Relaxed structures: Fm-3m Pt(110) on Pm-3m LaSn3(110)

3 cells of Pt(110) on 1 of LaSn3(110), with [1-1-2] along [001]; the film is strained by −0.8% and −0.8% in the plane and +1.5% along its normal. The learned potential PET-MAD placed the film on the substrate, for up to three pairs of terminations. DFT then relaxed up to 6 Å on each side of the interface, with the rest of the substrate held and the rest of the film rigid, and the same atoms of each slab alone.

The interface (La4Pt27Sn12), relaxed in r2SCAN+rVV10:
43
Lattice="4.7812 0 0 0 6.7616 0 0 0 38.4" pbc="T T F"
Sn 2.366 1.555 6.56
Sn 4.752 6.716 7.587
La 4.775 3.381 8.103
Sn 2.396 1.441 9.531
Sn 2.387 5.01 9.784
Sn 4.773 3.389 11.338
La 4.78 0.038 11.383
Sn 2.391 1.69 12.99
Sn 2.391 5.071 12.99
Sn 0.027 0.076 14.674
La 4.765 3.466 14.661
Sn 2.378 1.625 16.26
Sn 2.375 4.959 16.399
La 4.773 6.686 17.959
Sn 0.79 2.597 19.265
Sn 2.547 4.945 19.416
Pt 1.655 0.392 20.582
Pt 3.235 2.583 20.583
Pt 0.111 4.884 20.605
Pt 4.065 0.363 22.024
Pt 0.864 2.593 22.122
Pt 2.475 4.869 22.155
Pt 1.68 0.356 23.496
Pt 3.272 2.603 23.514
Pt 0.075 4.875 23.52
Pt 4.068 0.361 24.902
Pt 0.887 2.608 24.92
Pt 2.469 4.873 24.936
Pt 1.678 0.362 26.336
Pt 3.271 2.615 26.336
Pt 0.084 4.869 26.336
Pt 4.069 0.362 27.719
Pt 0.881 2.616 27.719
Pt 2.475 4.87 27.719
Pt 1.679 0.362 29.127
Pt 3.273 2.616 29.127
Pt 0.085 4.87 29.127
Pt 4.073 0.36 30.628
Pt 0.885 2.614 30.628
Pt 2.479 4.867 30.628
Pt 1.684 0.361 31.838
Pt 3.278 2.615 31.838
Pt 0.09 4.869 31.838

The strained slab of Fm-3m Pt(110) alone (Pt27), relaxed in r2SCAN+rVV10:
27
Lattice="4.7812 0 0 0 6.7616 0 0 0 25.6" pbc="T T F"
Pt 1.681 0.387 7.323
Pt 3.275 2.641 7.323
Pt 0.087 4.895 7.323
Pt 4.071 0.387 8.52
Pt 0.884 2.641 8.52
Pt 2.477 4.895 8.52
Pt 1.679 0.387 10.036
Pt 3.273 2.641 10.036
Pt 0.086 4.895 10.036
Pt 4.069 0.387 11.388
Pt 0.882 2.641 11.388
Pt 2.476 4.894 11.388
Pt 1.679 0.387 12.808
Pt 3.272 2.641 12.808
Pt 0.085 4.895 12.808
Pt 4.07 0.387 14.191
Pt 0.882 2.641 14.191
Pt 2.476 4.895 14.191
Pt 1.68 0.388 15.6
Pt 3.274 2.642 15.6
Pt 0.086 4.895 15.6
Pt 4.074 0.385 17.1
Pt 0.886 2.639 17.1
Pt 2.48 4.893 17.1
Pt 1.685 0.386 18.31
Pt 3.279 2.64 18.31
Pt 0.091 4.894 18.31

The interface (La4Pt27Sn12), relaxed in r2SCAN+rVV10:
43
Lattice="4.7812 0 0 0 6.7616 0 0 0 38.4" pbc="T T F"
Sn 2.382 1.438 6.824
Sn 2.389 5.315 6.846
Sn 4.778 6.759 8.232
La 4.779 3.378 8.369
Sn 2.395 1.723 10.043
Sn 2.391 5.033 10.049
La 0 0 11.676
Sn 0 3.381 11.676
Sn 2.391 1.69 13.367
Sn 2.391 5.071 13.367
La 0.002 3.378 14.967
Sn 0.075 6.736 15.105
Sn 2.406 1.582 16.566
Sn 2.408 5.173 16.681
La 4.746 0.197 18.678
Sn 2.008 3.139 19.16
Pt 4.379 3.008 20.412
Pt 2.685 0.808 20.51
Pt 1.19 5.289 20.512
Pt 3.575 5.301 21.847
Pt 0.33 0.783 21.898
Pt 1.971 3.032 21.971
Pt 4.352 3.045 23.331
Pt 1.169 5.3 23.331
Pt 2.755 0.778 23.351
Pt 0.371 0.788 24.736
Pt 3.56 5.296 24.718
Pt 1.961 3.048 24.753
Pt 2.762 0.793 26.16
Pt 4.356 3.047 26.16
Pt 1.169 5.301 26.16
Pt 0.372 0.793 27.543
Pt 1.966 3.047 27.543
Pt 3.559 5.301 27.543
Pt 2.763 0.793 28.951
Pt 4.357 3.047 28.951
Pt 1.17 5.301 28.951
Pt 0.376 0.791 30.452
Pt 1.97 3.045 30.452
Pt 3.563 5.299 30.452
Pt 2.768 0.792 31.662
Pt 4.362 3.046 31.662
Pt 1.175 5.3 31.662

The interface (La4Pt27Sn12), relaxed in r2SCAN+rVV10:
43
Lattice="4.7812 0 0 0 6.7616 0 0 0 38.4" pbc="T T F"
Sn 4.777 3.388 6.881
La 0 0.005 7.253
Sn 2.391 1.873 8.475
Sn 2.392 4.894 8.472
Sn 4.781 -0.001 10.411
La 4.779 3.381 10.42
Sn 2.391 1.69 11.989
Sn 2.391 5.071 11.989
La 0 0 13.679
Sn 0 3.381 13.679
Sn 2.371 1.743 15.378
Sn 2.403 5.014 15.361
Sn 0.02 0.01 16.88
La 4.769 3.397 17.186
Sn 1.603 5.491 19.036
Sn 3.263 1.235 19.061
Pt 0.861 1.122 20.284
Pt 2.424 3.363 20.259
Pt 4.004 5.586 20.267
Pt 0.036 3.357 21.704
Pt 3.245 1.107 21.82
Pt 1.614 5.604 21.813
Pt 0.838 1.109 23.198
Pt 2.427 3.357 23.169
Pt 4.021 5.602 23.194
Pt 3.22 1.108 24.604
Pt 0.037 3.357 24.574
Pt 1.637 5.604 24.602
Pt 0.834 1.103 26.009
Pt 2.428 3.357 26.009
Pt 4.021 5.611 26.009
Pt 3.225 1.103 27.392
Pt 0.037 3.357 27.392
Pt 1.631 5.611 27.392
Pt 0.835 1.103 28.8
Pt 2.429 3.357 28.8
Pt 4.022 5.611 28.8
Pt 3.229 1.101 30.301
Pt 0.041 3.355 30.301
Pt 1.635 5.609 30.301
Pt 0.84 1.102 31.511
Pt 2.434 3.356 31.511
Pt 4.028 5.61 31.511
